Relaxed crystal structures

TlAs4O6I (P6/mmm), relaxed in r2SCAN+rVV10:
{"group": "P6/mmm", "cell": {"a": 5.292, "c": 9.118}, "sites": [["Tl", "1a", 0, 0, 0], ["As", "4h", "1/3", "2/3", 0.2873], ["O", "6i", 0.5, 0, 0.1809], ["I", "1b", 0, 0, 0.5]]}

KAs4O6I (P6/mmm), relaxed in r2SCAN+rVV10:
{"group": "P6/mmm", "cell": {"a": 5.277, "c": 9.009}, "sites": [["K", "1a", 0, 0, 0], ["As", "4h", "1/3", "2/3", 0.2837], ["O", "6i", 0.5, 0, 0.1755], ["I", "1b", 0, 0, 0.5]]}

CsAs4O6I (P6/mmm), relaxed in r2SCAN+rVV10:
{"group": "P6/mmm", "cell": {"a": 5.3, "c": 9.622}, "sites": [["Cs", "1a", 0, 0, 0], ["As", "4h", "1/3", "2/3", 0.2981], ["O", "6i", 0.5, 0, 0.1973], ["I", "1b", 0, 0, 0.5]]}

CsSb4O6Cl (P6/mmm), relaxed in r2SCAN+rVV10:
{"group": "P6/mmm", "cell": {"a": 5.733, "c": 9.543}, "sites": [["Cs", "1a", 0, 0, 0], ["Sb", "4h", "1/3", "2/3", 0.2958], ["O", "6i", 0.5, 0, 0.1842], ["Cl", "1b", 0, 0, 0.5]]}

NaAs4O6I (P6/mmm), relaxed in r2SCAN+rVV10:
{"group": "P6/mmm", "cell": {"a": 5.259, "c": 8.878}, "sites": [["Na", "1a", 0, 0, 0], ["As", "4h", "1/3", "2/3", 0.2794], ["O", "6i", 0.5, 0, 0.1692], ["I", "1b", 0, 0, 0.5]]}

LiAs4O6I (P6/mmm), relaxed in r2SCAN+rVV10:
{"group": "P6/mmm", "cell": {"a": 5.255, "c": 8.852}, "sites": [["Li", "1a", 0, 0, 0], ["As", "4h", "1/3", "2/3", 0.2784], ["O", "6i", 0.5, 0, 0.1678], ["I", "1b", 0, 0, 0.5]]}

BaAs4O6Te (P6/mmm), relaxed in r2SCAN+rVV10:
{"group": "P6/mmm", "cell": {"a": 5.237, "c": 8.46}, "sites": [["Ba", "1a", 0, 0, 0], ["As", "4h", "1/3", "2/3", 0.2972], ["O", "6i", 0.5, 0, 0.1737], ["Te", "1b", 0, 0, 0.5]]}

InAs4O6I (P6/mmm), relaxed in r2SCAN+rVV10:
{"group": "P6/mmm", "cell": {"a": 5.294, "c": 9.117}, "sites": [["In", "1a", 0, 0, 0], ["As", "4h", "1/3", "2/3", 0.2874], ["O", "6i", 0.5, 0, 0.1809], ["I", "1b", 0, 0, 0.5]]}

KAs4O6Cl (P6/mmm), relaxed in r2SCAN+rVV10:
{"group": "P6/mmm", "cell": {"a": 5.237, "c": 8.739}, "sites": [["K", "1a", 0, 0, 0], ["As", "4h", "1/3", "2/3", 0.2933], ["O", "6i", 0.5, 0, 0.1814], ["Cl", "1b", 0, 0, 0.5]]}

HgAs2O3 (P6/mmm), relaxed in r2SCAN+rVV10:
{"group": "P6/mmm", "cell": {"a": 5.284, "c": 10.719}, "sites": [["Hg", "1a", 0, 0, 0], ["As", "4h", "1/3", "2/3", 0.3076], ["O", "6i", 0.5, 0, 0.2223], ["Hg", "1b", 0, 0, 0.5]]}

RbSb4O6I (P6/mmm), relaxed in r2SCAN+rVV10:
{"group": "P6/mmm", "cell": {"a": 5.757, "c": 9.392}, "sites": [["Rb", "1a", 0, 0, 0], ["Sb", "4h", "1/3", "2/3", 0.2853], ["O", "6i", 0.5, 0, 0.1724], ["I", "1b", 0, 0, 0.5]]}

NaAs4O6Br (P6/mmm), relaxed in r2SCAN+rVV10:
{"group": "P6/mmm", "cell": {"a": 5.234, "c": 8.655}, "sites": [["Na", "1a", 0, 0, 0], ["As", "4h", "1/3", "2/3", 0.2867], ["O", "6i", 0.5, 0, 0.1734], ["Br", "1b", 0, 0, 0.5]]}
